Relaxed structures from a DFT study of the 180° domain wall on (10-10) in wurtzite Ga0.565Sc0.435N

They can include metastable forms and reference structures, such as a clean host or a free molecule. Learned potentials proposed many of the starting structures, and made any amorphous part.

The alloy with the wall at one place (Ga61N108Sc47), relaxed in r2SCAN+rVV10:
216
Lattice="10.2905 0 0.0111 0 10.0409 -0.0041 0.0286 1.6626 26.1495" pbc="T T T"
N 2.866 2.338 0.936
N 7.881 5.802 0.918
Sc 4.891 5.864 0.885
N 7.994 8.995 0.91
Sc 4.977 2.349 1.003
N 2.719 5.799 0.964
Sc 10.03 5.776 0.978
Ga 4.821 9.162 1.01
Ga 9.87 2.448 1.074
N 7.826 2.5 1.15
Ga 9.966 9.089 1.053
N 2.829 9.205 1.101
N 0.188 0.761 1.939
Ga 2.204 0.783 1.917
N 5.372 4.164 1.923
Ga 7.345 4.208 1.942
Ga 7.377 7.448 1.873
N 5.417 7.559 1.879
N 5.43 0.631 2.022
Sc 7.48 0.632 1.989
N 0.211 4.01 1.985
Sc 2.312 4.052 1.966
N 0.202 7.522 2.019
Sc 2.277 7.487 2.057
N 2.817 0.8 3.796
Ga 9.899 4.151 3.84
N 7.926 4.28 3.816
N 7.89 7.458 3.82
Ga 4.793 0.746 3.853
Ga 9.965 0.7 3.898
Sc 4.936 4.144 3.944
Sc 4.971 7.47 3.91
Ga 9.886 7.475 3.875
N 8.045 0.591 3.953
N 2.859 4.172 3.991
N 2.91 7.39 4.038
N 0.28 5.794 4.672
N 5.437 2.331 4.783
Sc 7.544 2.409 4.786
N 0.064 2.455 4.815
N 0.218 9.097 4.815
Ga 7.366 9.085 4.843
Sc 2.198 2.457 4.896
Ga 2.254 5.784 4.871
Ga 7.419 5.85 4.879
Sc 2.311 9.134 4.921
N 5.391 9.232 4.859
N 5.48 5.822 5.039
Sc 10.146 5.791 6.73
N 8.089 5.881 6.704
N 7.926 8.98 6.705
Ga 9.911 9.095 6.693
Sc 4.891 2.398 6.792
N 7.973 2.425 6.784
Ga 9.932 2.401 6.776
N 2.737 5.75 6.838
Ga 4.767 5.757 6.841
N 2.768 2.389 6.922
Sc 4.947 9.07 6.874
N 2.867 9.159 6.952
N 0.142 0.714 7.62
N 0.345 7.58 7.639
N 5.425 4.167 7.713
Sc 7.499 4.165 7.736
Ga 7.389 7.39 7.722
Ga 2.156 0.735 7.786
N 5.518 0.741 7.816
Sc 7.573 0.699 7.817
N 0.204 3.977 7.8
Ga 2.192 4.048 7.813
Ga 2.276 7.483 7.773
N 5.418 7.276 7.87
N 8.008 7.519 9.572
Sc 10.07 7.483 9.64
Sc 4.781 0.725 9.706
N 2.606 0.754 9.72
N 2.767 4.107 9.679
Ga 9.936 4.056 9.721
Sc 4.862 4.155 9.702
N 2.793 7.412 9.694
Ga 4.802 7.38 9.725
Sc 10.143 0.758 9.762
N 7.97 4.053 9.76
N 8.042 0.736 9.871
N 5.465 2.43 10.626
N 0.244 5.696 10.56
Ga 2.217 5.736 10.621
N 5.442 9.003 10.551
Ga 7.396 9.076 10.595
Ga 7.41 2.414 10.659
N 0.261 2.523 10.731
Ga 2.204 2.497 10.65
Sc 7.453 5.838 10.715
Ga 2.246 9.061 10.683
N 5.369 5.853 10.81
N 0.313 9.089 10.821
N 2.849 2.482 12.483
N 7.944 2.554 12.533
N 7.936 8.95 12.488
N 2.869 9.035 12.519
Sc 4.944 2.465 12.608
Ga 9.9 2.465 12.572
N 2.758 5.751 12.555
Sc 10.101 5.771 12.625
Sc 4.958 9.023 12.576
Ga 9.906 9.071 12.63
Ga 4.769 5.787 12.685
N 8.043 5.798 12.707
Ga 2.247 7.451 13.442
Sc 2.197 10.798 13.438
N 0.291 3.979 13.477
Ga 2.264 4.045 13.456
Ga 7.423 4.158 13.488
N 5.492 10.761 13.517
Sc 7.658 10.761 13.527
N 5.434 4.21 13.596
N 5.422 7.329 13.646
Ga 7.415 7.408 13.555
N 0.268 7.559 13.579
N 10.294 10.795 13.585
N 2.42 3.995 15.406
N 7.631 4.038 15.418
N 2.366 7.401 15.368
Sc 0.298 3.995 15.513
Ga 5.581 4.102 15.53
Ga 0.371 7.476 15.516
N 7.543 7.575 15.506
N 2.411 10.892 15.492
Ga 5.55 7.444 15.581
Sc 5.41 10.742 15.555
N 7.484 10.694 15.578
Ga 0.357 10.786 15.578
Ga 2.986 2.47 16.45
Sc 2.984 5.718 16.36
N 5.116 5.747 16.42
Sc 8.036 5.791 16.427
N 10.137 5.832 16.411
Sc 2.843 9.078 16.431
N 4.989 2.517 16.538
Ga 8.144 9.14 16.468
N 10.141 9.117 16.493
N 10.072 2.275 16.593
Sc 8.003 2.353 16.56
N 4.906 8.988 16.56
N 2.332 2.49 18.309
N 7.549 9.221 18.343
Ga 0.389 2.349 18.437
Sc 0.339 5.718 18.417
N 2.456 5.696 18.389
Sc 5.517 5.684 18.447
Ga 0.36 9.128 18.417
N 2.289 9.098 18.397
Ga 5.586 9.137 18.392
Ga 5.544 2.359 18.453
N 7.635 5.63 18.5
N 7.483 2.374 18.585
N 4.881 3.927 19.326
Ga 2.949 4.047 19.305
N 5.066 7.516 19.344
Sc 2.91 10.792 19.341
N 10.086 3.939 19.426
Sc 2.934 7.437 19.398
Sc 8.066 7.485 19.382
N 10.175 7.501 19.406
N 4.995 10.744 19.375
N 10.099 10.749 19.398
Ga 8.115 10.775 19.406
Ga 8.139 3.971 19.461
N 2.395 4.11 21.192
Sc 5.476 3.93 21.296
N 7.551 3.928 21.33
Ga 0.417 4.014 21.271
Ga 0.377 10.739 21.287
N 2.312 10.658 21.309
N 7.523 10.729 21.296
Ga 5.556 10.76 21.305
Sc 0.364 7.447 21.423
N 2.476 7.415 21.445
Sc 5.49 7.512 21.362
N 7.606 7.512 21.393
Ga 8.169 2.306 22.205
N 10.151 2.361 22.176
Ga 2.964 5.682 22.22
N 4.945 5.701 22.177
N 4.924 2.239 22.345
Sc 2.84 2.361 22.296
N 10.159 5.593 22.323
Sc 8.079 5.7 22.296
Ga 2.991 9.13 22.291
N 4.933 9.247 22.347
Ga 8.101 9.156 22.311
N 10.03 9.231 22.344
N 7.649 2.247 24.132
N 2.439 5.55 24.124
N 2.295 9.175 24.074
Ga 5.627 2.256 24.163
Ga 0.422 5.635 24.195
Sc 5.372 5.783 24.172
Ga 0.382 9.137 24.155
N 7.507 9.083 24.198
Ga 5.523 9.171 24.217
Sc 0.203 2.43 24.252
N 2.271 2.485 24.268
N 7.447 5.868 24.257
Sc 2.696 7.421 25.042
N 10.206 7.398 25.007
N 4.788 7.569 24.992
N 5.132 3.915 25.072
Ga 3.029 3.987 25.137
Ga 8.124 7.453 25.079
Ga 8.138 10.661 25.121
Sc 7.866 4.095 25.212
N 10.164 10.663 25.248
Sc 2.869 10.804 25.186
N 5.01 10.78 25.188
N 9.988 4.184 25.272

The alloy with the wall at one place (Ga61N108Sc47), relaxed in r2SCAN+rVV10:
216
Lattice="10.2905 0 -0.0154 0 10.0409 0.0017 -0.039 1.6778 26.1459" pbc="T T T"
N 2.799 2.456 0.835
N 2.606 9.008 0.882
N 8.058 9.087 0.903
Sc 10.167 9.054 0.931
Ga 4.786 2.4 1.008
N 7.938 2.521 0.985
Ga 9.933 2.499 1.025
N 7.905 5.685 0.97
Ga 9.946 5.722 1.046
Sc 4.92 5.784 1.037
Ga 4.706 9.102 1.015
N 2.842 5.875 1.06
Sc 7.376 0.726 1.85
N 5.234 0.719 1.866
N 0.199 0.842 1.887
Sc 2.305 0.767 1.879
Sc 2.259 4.112 1.906
Ga 7.349 4.087 1.944
N 5.383 3.971 2.009
N 0.174 4.113 1.981
Ga 2.19 7.422 1.975
Sc 7.492 7.455 1.985
N 5.403 7.575 1.989
N 0.196 7.293 2.075
N 7.928 4.228 3.812
Ga 9.877 4.157 3.85
N 2.838 7.547 3.819
N 7.839 0.637 3.919
N 2.737 0.675 3.915
Sc 4.86 0.699 3.908
Sc 9.954 0.693 3.871
N 2.884 4.073 3.855
Ga 4.822 4.09 3.89
Ga 4.787 7.444 3.851
Ga 9.933 7.343 3.964
N 7.997 7.388 4.015
N 0.101 2.506 4.807
Sc 2.299 5.77 4.817
N 5.346 5.772 4.825
N 5.439 8.969 4.805
Ga 2.198 9.092 4.839
Sc 2.219 2.424 4.86
N 5.323 2.496 4.88
Sc 7.448 2.487 4.864
N 0.211 5.706 4.877
Ga 7.332 5.779 4.865
N 0.241 8.972 4.888
Ga 7.373 8.996 4.874
Ga 9.893 5.768 6.733
Ga 9.886 8.966 6.734
N 2.814 9.177 6.691
N 8.016 2.557 6.847
N 2.888 5.633 6.787
Ga 4.821 5.714 6.782
N 7.929 5.729 6.752
N 7.904 8.932 6.767
Sc 4.905 9.065 6.774
N 2.553 2.382 6.927
Sc 4.739 2.473 6.86
Sc 10.102 2.483 6.862
N 0.227 7.38 7.633
Ga 2.119 0.625 7.741
Sc 7.543 0.746 7.718
N 5.479 0.766 7.696
Ga 7.328 7.314 7.741
Sc 2.294 7.416 7.685
N 0.101 0.547 7.77
Ga 2.181 4.139 7.787
Ga 7.38 4.141 7.762
N 5.447 4.188 7.793
N 0.244 4.288 7.838
N 5.343 7.296 7.799
N 2.89 4.087 9.566
Ga 4.811 4.14 9.633
N 7.939 7.272 9.608
Sc 10.008 7.338 9.645
N 2.784 10.611 9.585
Sc 4.89 0.697 9.652
Ga 9.884 0.722 9.661
N 7.946 4.127 9.656
Ga 9.902 4.144 9.664
Ga 4.767 7.403 9.677
N 2.761 7.501 9.696
N 7.915 0.827 9.751
N 0.14 2.418 10.406
Sc 2.216 2.373 10.477
N 5.417 2.529 10.544
Ga 7.428 2.496 10.562
Ga 7.294 5.713 10.567
N 5.25 5.768 10.635
N 5.442 8.971 10.563
Ga 2.17 9.09 10.593
N 0.248 5.649 10.73
Sc 2.377 5.739 10.693
Sc 7.534 9.062 10.668
N 0.089 9.154 10.707
N 2.077 2.464 12.506
Sc 10.242 2.451 12.505
N 7.374 5.645 12.525
N 2.348 9.013 12.547
Sc 5.533 2.489 12.593
N 7.753 2.452 12.571
Ga 5.384 5.724 12.615
Sc 5.229 9.104 12.618
Ga 0.321 5.818 12.682
N 2.278 5.85 12.745
Ga 0.31 9.062 12.673
N 7.347 9.21 12.741
N 4.797 4.142 13.524
N 9.981 7.455 13.548
Sc 2.643 10.845 13.532
N 4.712 10.901 13.501
Sc 2.716 4.067 13.612
Ga 8.072 4.161 13.565
N 10.033 4.24 13.629
N 4.878 7.314 13.615
Ga 2.897 7.425 13.58
Sc 7.891 7.386 13.561
N 10.069 10.673 13.621
Ga 8.059 10.786 13.593
N 7.495 4.144 15.447
Ga 0.273 7.465 15.45
N 2.194 7.488 15.377
N 7.407 10.928 15.43
Ga 0.273 4.108 15.518
Sc 5.392 4.172 15.503
Ga 5.418 7.396 15.51
Ga 0.31 10.841 15.52
Sc 5.305 10.859 15.479
N 2.22 4.015 15.637
N 7.394 7.332 15.57
N 2.273 10.951 15.595
N 9.943 2.442 16.324
N 4.79 9.049 16.32
Ga 7.993 2.493 16.381
N 10.071 5.808 16.449
N 4.731 5.859 16.446
Sc 8.004 9.143 16.413
Ga 8.061 5.735 16.463
Sc 2.679 5.81 16.507
Sc 2.685 9.142 16.48
N 10.154 9.148 16.483
Ga 2.848 2.47 16.606
N 4.794 2.511 16.602
N 7.455 2.51 18.313
N 7.384 5.69 18.288
Sc 5.261 9.105 18.342
N 7.335 9.113 18.339
Sc 0.182 2.423 18.368
Ga 5.455 2.459 18.418
Sc 5.303 5.693 18.415
Ga 0.319 5.81 18.395
Ga 0.351 9.099 18.45
N 2.256 2.431 18.481
N 2.306 5.756 18.595
N 2.353 9.104 18.58
N 10.026 7.446 19.244
Ga 7.988 4.149 19.279
N 9.936 4.221 19.25
Sc 7.947 7.41 19.32
N 4.834 10.888 19.293
N 4.841 7.412 19.424
N 10.018 10.682 19.406
Ga 2.861 10.845 19.396
Sc 7.918 10.773 19.378
Ga 2.864 4.036 19.456
N 4.813 3.955 19.48
Ga 2.863 7.422 19.499
N 7.429 4.201 21.189
N 2.292 4.044 21.324
Sc 0.205 4.103 21.272
Ga 5.442 4.087 21.31
Sc 0.187 7.455 21.325
Ga 0.324 10.795 21.304
N 2.345 10.843 21.312
Sc 5.259 10.822 21.319
N 2.302 7.427 21.375
Sc 5.415 7.421 21.376
N 7.559 7.454 21.406
N 7.324 10.706 21.353
N 9.91 2.348 22.152
N 4.782 5.649 22.197
Ga 2.848 5.703 22.228
Ga 2.826 9.137 22.237
Sc 7.836 2.43 22.287
Ga 2.924 2.466 22.302
Ga 8.016 5.748 22.285
N 4.747 9.12 22.293
Ga 8.029 9.165 22.301
N 9.998 9.217 22.287
N 4.932 2.527 22.425
N 9.965 5.755 22.405
N 2.283 2.431 24.146
N 2.297 5.645 24.109
N 7.397 5.676 24.131
Ga 0.316 9.163 24.149
N 2.266 9.246 24.088
Sc 0.204 2.466 24.172
Sc 5.311 5.702 24.196
Sc 5.347 9.182 24.248
N 7.446 9.201 24.171
Ga 5.463 2.436 24.348
Ga 0.329 5.732 24.252
N 7.443 2.445 24.368
N 10.018 10.726 25.027
Ga 2.869 4.042 25.057
N 4.763 7.442 25.145
Sc 8.051 7.42 25.069
Sc 2.599 7.474 25.141
Ga 2.796 10.834 25.063
Ga 8.046 10.786 25.116
N 4.847 4.008 25.228
Ga 7.978 4.15 25.172
N 9.969 4.21 25.216
N 10.235 7.465 25.182
N 4.76 10.903 25.229

The alloy with the wall at one place (Ga61N108Sc47), relaxed in r2SCAN+rVV10:
216
Lattice="10.2905 0 0 0 10.0409 0 -0.0781 1.6822 26.1456" pbc="T T T"
N 2.799 2.46 0.836
N 2.608 9.011 0.882
N 8.06 9.09 0.902
Sc 10.168 9.059 0.945
Ga 4.787 2.403 1.008
N 7.94 2.523 0.986
Ga 9.936 2.501 1.039
N 7.907 5.686 0.971
Sc 4.922 5.788 1.038
Ga 4.708 9.103 1.015
Ga 9.947 5.724 1.061
N 2.843 5.878 1.061
Sc 7.371 0.728 1.847
N 5.229 0.721 1.869
N 0.206 0.846 1.885
Sc 2.311 0.77 1.88
Sc 2.259 4.115 1.907
Ga 7.349 4.087 1.944
N 5.383 3.974 2.009
N 0.174 4.115 1.981
Ga 2.189 7.425 1.973
Sc 7.495 7.458 1.984
N 5.406 7.577 1.99
N 0.195 7.297 2.072
N 7.925 4.226 3.815
N 2.838 7.553 3.817
N 7.839 0.638 3.912
N 2.734 0.682 3.921
Sc 4.858 0.701 3.913
Sc 9.955 0.698 3.881
N 2.88 4.078 3.858
Ga 4.819 4.093 3.891
Ga 9.877 4.159 3.864
Ga 4.788 7.447 3.852
Ga 9.933 7.347 3.977
N 7.995 7.389 4.017
N 0.099 2.507 4.807
Sc 2.303 5.78 4.819
N 5.336 5.775 4.831
N 5.435 8.97 4.808
Ga 2.201 9.095 4.837
Sc 2.219 2.431 4.863
N 5.323 2.5 4.872
Sc 7.438 2.481 4.863
N 0.216 5.712 4.865
Ga 7.318 5.777 4.854
N 0.245 8.978 4.885
Ga 7.366 9.005 4.866
N 7.926 5.718 6.742
Ga 9.88 5.768 6.73
Ga 9.882 8.975 6.743
N 2.814 9.176 6.699
N 2.88 5.651 6.799
Ga 4.813 5.722 6.804
N 7.908 8.946 6.753
Sc 4.911 9.058 6.788
N 2.592 2.391 6.931
Sc 4.762 2.473 6.868
N 7.985 2.542 6.856
Sc 10.062 2.476 6.875
N 0.164 7.377 7.624
Ga 2.139 0.639 7.69
N 5.489 0.755 7.673
Ga 2.166 4.141 7.728
Ga 7.384 7.32 7.684
Sc 2.249 7.426 7.701
N 0.067 0.556 7.778
Sc 7.59 0.736 7.77
Ga 7.392 4.137 7.751
N 5.416 4.193 7.792
N 0.185 4.272 7.777
N 5.377 7.296 7.793
N 2.236 4.178 9.64
N 2.356 10.633 9.64
Ga 0.307 0.653 9.744
Sc 5.256 0.76 9.691
Ga 0.27 4.146 9.721
N 7.459 4.083 9.735
Ga 5.452 4.159 9.741
Ga 5.538 7.326 9.733
N 7.617 7.332 9.682
Sc -0.001 7.429 9.719
N 2.117 7.506 9.731
N 7.356 0.851 9.828
N 10.052 2.401 10.444
Sc 2.703 2.444 10.582
Ga 8.083 2.452 10.579
N 4.784 2.565 10.588
N 4.884 8.936 10.586
Ga 2.865 9.013 10.612
Ga 8.03 5.655 10.691
Sc 2.814 5.833 10.669
N 4.923 5.775 10.68
N 9.983 5.644 10.804
Sc 7.878 9.168 10.769
N 9.961 9.217 10.808
N 2.077 2.462 12.531
Sc 5.54 2.492 12.514
N 7.393 5.64 12.538
N 2.369 9.018 12.53
Sc 0.004 2.442 12.57
N 7.764 2.444 12.589
Ga 5.436 5.718 12.576
Ga 0.357 9.063 12.631
Sc 5.23 9.106 12.642
Ga 0.295 5.823 12.67
N 2.222 5.859 12.652
N 7.316 9.214 12.764
N 4.728 0.885 13.495
N 4.814 4.135 13.495
Sc 2.72 4.096 13.585
Ga 8.085 4.143 13.594
N 4.877 7.294 13.608
Ga 2.889 7.403 13.559
Sc 7.896 7.392 13.581
N 9.984 7.47 13.561
Sc 2.654 10.844 13.552
Ga 8.079 10.789 13.615
N 10.047 4.241 13.665
N 10.097 10.657 13.656
Ga 0.281 7.46 15.442
N 2.204 7.467 15.36
N 7.428 10.92 15.448
Ga 0.292 4.105 15.527
N 7.5 4.135 15.463
Sc 5.393 4.162 15.483
Ga 5.418 7.387 15.503
Ga 0.324 10.831 15.534
Sc 5.324 10.862 15.474
N 2.244 4.011 15.618
N 7.398 7.325 15.579
N 2.288 10.941 15.61
N 9.959 2.439 16.349
N 4.799 9.047 16.309
Ga 8.008 2.489 16.396
N 4.739 5.848 16.441
Sc 8.019 9.134 16.423
Ga 8.07 5.727 16.47
Sc 2.689 5.801 16.509
N 10.082 5.805 16.469
Sc 2.695 9.126 16.475
N 10.171 9.137 16.507
Ga 2.865 2.468 16.604
N 4.81 2.508 16.602
N 7.466 2.506 18.323
N 7.396 5.686 18.294
Sc 5.269 9.102 18.337
N 7.343 9.109 18.344
Sc 0.195 2.42 18.376
Ga 5.466 2.456 18.419
Sc 5.315 5.687 18.41
Ga 0.328 5.809 18.399
N 2.269 2.431 18.479
Ga 0.364 9.093 18.454
N 2.315 5.753 18.596
N 2.367 9.098 18.577
Ga 7.998 4.146 19.285
N 9.946 4.219 19.27
Sc 7.955 7.406 19.325
N 10.034 7.443 19.266
N 4.844 10.884 19.291
N 4.853 7.407 19.42
N 10.029 10.676 19.423
Ga 2.872 10.843 19.393
Sc 7.928 10.769 19.381
Ga 2.874 4.035 19.458
N 4.823 3.952 19.481
Ga 2.875 7.418 19.499
N 7.436 4.2 21.194
N 2.3 4.043 21.325
Sc 0.213 4.102 21.275
Ga 5.449 4.085 21.311
Sc 0.197 7.454 21.328
Ga 0.332 10.793 21.306
N 2.353 10.841 21.31
Sc 5.266 10.82 21.318
N 2.312 7.426 21.374
Sc 5.42 7.419 21.375
N 7.563 7.453 21.41
N 7.331 10.704 21.355
N 9.917 2.346 22.169
N 4.788 5.647 22.198
Ga 2.855 5.702 22.229
Ga 2.834 9.137 22.237
Sc 7.843 2.428 22.289
Ga 2.931 2.465 22.302
Ga 8.021 5.748 22.288
N 4.754 9.119 22.293
Ga 8.034 9.164 22.303
N 10.004 9.216 22.304
N 4.939 2.526 22.425
N 9.97 5.754 22.423
N 2.288 2.432 24.146
N 2.302 5.646 24.11
N 7.401 5.677 24.133
Ga 0.321 9.163 24.15
N 2.271 9.246 24.088
Sc 0.209 2.467 24.173
Sc 5.314 5.703 24.198
Sc 5.351 9.182 24.249
N 7.45 9.201 24.172
Ga 5.467 2.436 24.349
Ga 0.333 5.733 24.254
N 7.446 2.446 24.369
N 10.022 10.727 25.042
Ga 2.873 4.043 25.058
N 4.766 7.443 25.146
Sc 8.054 7.42 25.07
Sc 2.602 7.475 25.141
Ga 2.8 10.834 25.062
Ga 8.05 10.786 25.115
N 4.85 4.008 25.23
Ga 7.982 4.151 25.172
N 9.972 4.21 25.231
N -0.052 7.466 25.198
N 4.764 10.903 25.23

The alloy with the wall at one place (Ga61N108Sc47), relaxed in r2SCAN+rVV10:
216
Lattice="10.2905 0 0 0 10.0409 0 -0.0781 1.6822 26.1456" pbc="T T T"
N 2.803 2.458 0.839
N 2.611 9.01 0.886
N 8.064 9.087 0.908
Ga 4.791 2.402 1.012
N 7.944 2.524 0.991
Ga 9.938 2.502 1.046
N 7.911 5.687 0.975
Sc 4.924 5.786 1.042
Ga 4.711 9.104 1.018
Sc 10.171 9.054 0.953
Ga 9.95 5.724 1.069
N 2.846 5.878 1.065
N 5.238 0.721 1.869
Sc 7.38 0.728 1.853
N 0.202 0.843 1.891
Sc 2.308 0.769 1.881
Sc 2.263 4.114 1.909
Ga 7.352 4.089 1.949
N 5.387 3.972 2.013
N 0.178 4.116 1.989
Ga 2.193 7.425 1.979
Sc 7.497 7.456 1.99
N 5.408 7.577 1.99
N 0.199 7.295 2.086
N 7.928 4.232 3.818
Ga 4.788 7.447 3.848
N 2.838 7.553 3.824
N 7.839 0.641 3.923
N 2.737 0.679 3.917
Sc 4.86 0.704 3.909
Sc 9.954 0.696 3.89
N 2.884 4.078 3.858
Ga 4.821 4.094 3.892
Ga 9.876 4.16 3.871
Ga 9.933 7.346 3.992
N 7.999 7.391 4.022
N 0.102 2.509 4.807
Sc 2.293 5.775 4.817
N 5.347 5.778 4.822
N 5.441 8.971 4.799
Ga 2.197 9.098 4.843
Sc 2.221 2.428 4.862
N 5.318 2.501 4.882
Sc 7.441 2.491 4.865
N 0.207 5.707 4.893
Ga 7.333 5.782 4.871
N 0.239 8.978 4.902
Ga 7.374 9.001 4.878
N 2.806 9.188 6.697
N 8.005 2.563 6.847
N 2.879 5.642 6.785
Ga 4.814 5.724 6.771
N 7.926 5.732 6.761
Ga 9.887 5.768 6.766
N 7.902 8.935 6.773
Ga 9.88 8.976 6.762
Sc 4.899 9.062 6.762
N 2.554 2.388 6.929
Sc 4.74 2.476 6.864
Sc 10.089 2.488 6.872
N 0.222 7.386 7.645
Ga 2.104 0.635 7.748
N 5.477 0.755 7.678
Sc 7.543 0.751 7.725
Sc 2.289 7.425 7.687
N 0.085 0.569 7.793
Ga 2.172 4.144 7.78
Ga 7.376 4.146 7.775
N 5.442 4.207 7.778
N 5.337 7.3 7.802
Ga 7.327 7.315 7.751
N 0.231 4.277 7.863
Sc 4.858 0.67 9.617
N 2.877 4.111 9.558
Ga 4.803 4.174 9.606
N 7.946 7.274 9.616
N 2.748 10.623 9.591
Ga 9.875 0.746 9.712
N 7.926 4.114 9.669
Ga 9.883 4.126 9.707
Ga 4.759 7.389 9.674
Sc 10.009 7.358 9.667
N 2.741 7.507 9.698
N 7.903 0.834 9.761
N 5.366 2.517 10.434
N 0.137 2.425 10.537
Sc 2.223 2.391 10.491
Ga 7.322 2.491 10.577
Ga 7.298 5.713 10.611
N 5.433 8.96 10.569
Ga 2.128 9.102 10.638
N 0.249 5.65 10.745
Sc 2.327 5.745 10.684
N 5.303 5.771 10.668
Sc 7.488 9.06 10.655
N 0.101 9.172 10.729
Sc 4.895 2.49 12.439
N 2.792 2.457 12.461
N 7.945 5.618 12.461
N 2.725 9.008 12.49
N 7.726 2.449 12.551
Sc 9.881 2.433 12.588
Ga 9.895 5.695 12.575
Ga 4.788 5.834 12.606
Sc 4.826 8.97 12.552
Ga 9.876 9.179 12.647
N 2.845 5.89 12.673
N 7.898 9.238 12.702
Ga 2.081 7.461 13.444
Ga 7.301 4.118 13.483
N 5.275 4.2 13.483
N -0.001 7.431 13.499
Sc 2.364 10.786 13.51
N 5.193 10.778 13.461
Ga 7.244 10.854 13.522
Sc 2.34 4.12 13.59
N 0.216 4.159 13.58
N 5.496 7.326 13.575
Sc 7.596 7.362 13.582
N 0.233 10.745 13.573
N 2.153 7.47 15.366
Ga 0.295 4.101 15.525
N 7.495 4.145 15.455
Sc 5.372 4.176 15.54
Ga 5.488 7.407 15.52
Ga 0.213 7.455 15.504
Ga 0.364 10.847 15.514
Sc 5.241 10.842 15.527
N 7.36 10.933 15.465
N 7.516 7.359 15.648
N 2.391 10.941 15.606
N 2.295 4.019 15.664
N 9.966 2.434 16.324
N 4.795 9.012 16.34
Ga 8 2.491 16.359
N 4.764 5.894 16.443
Sc 8.035 9.19 16.429
Ga 8.077 5.712 16.479
Sc 2.713 5.83 16.497
N 10.078 5.773 16.473
Sc 2.696 9.104 16.474
N 10.185 9.179 16.497
Ga 2.885 2.473 16.636
N 4.816 2.518 16.635
N 7.491 2.505 18.315
N 7.395 5.677 18.302
Sc 0.188 2.421 18.371
Ga 5.49 2.457 18.437
Sc 5.317 5.694 18.422
Ga 0.348 5.799 18.404
Sc 5.281 9.1 18.357
N 7.352 9.121 18.359
N 2.262 2.428 18.494
Ga 0.376 9.105 18.462
N 2.333 5.755 18.59
N 2.372 9.1 18.581
N 10.047 7.443 19.248
Ga 8.006 4.144 19.291
N 9.957 4.217 19.275
Sc 7.966 7.407 19.312
N 4.851 10.887 19.302
N 4.858 7.408 19.437
N 10.037 10.682 19.431
Ga 2.878 10.843 19.401
Sc 7.935 10.774 19.395
Ga 2.882 4.034 19.462
N 4.832 3.954 19.489
Ga 2.88 7.42 19.507
N 7.444 4.198 21.199
N 2.308 4.045 21.329
Sc 0.222 4.099 21.281
Ga 5.456 4.088 21.319
Sc 0.193 7.454 21.325
Ga 0.341 10.794 21.314
N 2.361 10.84 21.318
Sc 5.27 10.82 21.329
N 2.308 7.426 21.378
Sc 5.44 7.42 21.384
N 7.586 7.452 21.404
N 7.335 10.706 21.368
N 9.924 2.345 22.177
Ga 2.861 5.705 22.232
N 4.795 5.651 22.204
Ga 2.839 9.133 22.242
Sc 7.849 2.429 22.299
Ga 2.937 2.466 22.308
Ga 8.031 5.746 22.29
N 4.759 9.115 22.299
Ga 8.043 9.164 22.307
N 10.012 9.215 22.307
N 4.944 2.528 22.432
N 9.98 5.754 22.425
N 2.308 5.646 24.114
N 7.407 5.677 24.135
N 2.276 9.246 24.092
N 2.292 2.432 24.151
Sc 0.214 2.466 24.182
Sc 5.32 5.703 24.203
Ga 0.326 9.162 24.154
N 7.456 9.199 24.176
Ga 0.339 5.733 24.258
Sc 5.357 9.181 24.255
Ga 5.472 2.436 24.355
N 7.451 2.446 24.377
N 10.027 10.725 25.049
Ga 2.878 4.043 25.061
Sc 8.061 7.419 25.074
Sc 2.606 7.474 25.146
Ga 2.804 10.834 25.066
Ga 8.055 10.784 25.121
N 4.855 4.008 25.234
Ga 7.987 4.152 25.178
N 9.977 4.212 25.238
N 4.771 7.442 25.151
N -0.046 7.465 25.204
N 4.768 10.903 25.233
